Relaxed surfaces of NZr2 (P-3m1)

Miller indices refer to the conventional cell with roughly a = 3.3 Å, c = 5.3 Å. A slab's termination, or an adsorbate's site, needn't be the most stable one. Unless it was free, the lattice is the bulk crystal's, which may come from another functional.

A (0001) slab (2 N and 4 Zr atoms, net moment 1.8 μB), relaxed in r2SCAN:
6
Lattice="3.2805 0 0 -1.6402 2.841 0 0 0 22.8063" pbc="T T F"
Zr 1.64 0.947 7.549
N 0 0 8.789
Zr 0 1.894 10.035
Zr 1.64 0.947 12.771
N 0 0 14.018
Zr 0 1.894 15.257

A (0001) slab with H added as an adsorbate (1 H, 6 N and 12 Zr atoms, net moment 4.8 μB), relaxed in r2SCAN with the first 9 atoms held:
19
Lattice="0 5.6819 0 -4.9207 2.841 0 0 0 22.8063" pbc="T T F"
Zr -1.64 0.947 6.299
Zr -3.28 3.788 6.299
Zr 0 3.788 6.299
N 0 0 7.539
N -1.64 2.841 7.539
N -3.28 5.682 7.539
Zr -3.28 1.894 8.785
Zr 0 1.894 8.785
Zr -1.64 4.735 8.785
Zr -1.639 0.946 11.498
Zr -3.279 3.787 11.527
Zr -4.919 6.628 11.527
N -0.017 0.01 12.767
N -1.639 2.819 12.768
N -3.261 5.692 12.768
Zr -3.268 1.887 13.992
Zr -0.01 1.886 13.992
Zr -1.639 4.748 13.992
H -1.639 0.947 14.968

A (0001) slab with Cl added as an adsorbate (1 Cl, 6 N and 12 Zr atoms, net moment 4.7 μB), relaxed in r2SCAN with the first 9 atoms held:
19
Lattice="0 5.6819 0 -4.9207 2.841 0 0 0 22.8063" pbc="T T F"
Zr -1.64 0.947 6.299
Zr -3.28 3.788 6.299
Zr 0 3.788 6.299
N 0 0 7.539
N -1.64 2.841 7.539
N -3.28 5.682 7.539
Zr -3.28 1.894 8.785
Zr 0 1.894 8.785
Zr -1.64 4.735 8.785
Zr -1.64 0.952 11.515
Zr -3.281 3.793 11.515
Zr 0 3.793 11.521
N -1.626 2.854 12.77
N -3.295 5.695 12.77
N 0 5.671 12.771
Zr -3.271 1.904 13.986
Zr 0 1.888 13.987
Zr -1.65 4.745 13.986
Cl 0 3.794 15.847

A (0001) slab with Cl added as an adsorbate (1 Cl, 6 N and 12 Zr atoms, net moment 5 μB), relaxed in r2SCAN with the first 9 atoms held:
19
Lattice="0 5.6819 0 -4.9207 2.841 0 0 0 22.8063" pbc="T T F"
Zr -1.64 0.947 6.299
Zr -3.28 3.788 6.299
Zr 0 3.788 6.299
N 0 0 7.539
N -1.64 2.841 7.539
N -3.28 5.682 7.539
Zr -3.28 1.894 8.785
Zr 0 1.894 8.785
Zr -1.64 4.735 8.785
Zr -1.648 0.952 11.515
Zr -3.282 3.793 11.514
Zr -0.005 3.787 11.514
N -0.004 0.003 12.755
N -1.645 2.844 12.752
N -3.285 5.685 12.752
Zr -3.287 1.898 14.022
Zr -0.004 1.896 14.021
Zr -1.644 4.738 14.021
Cl -0.006 0.004 15.9
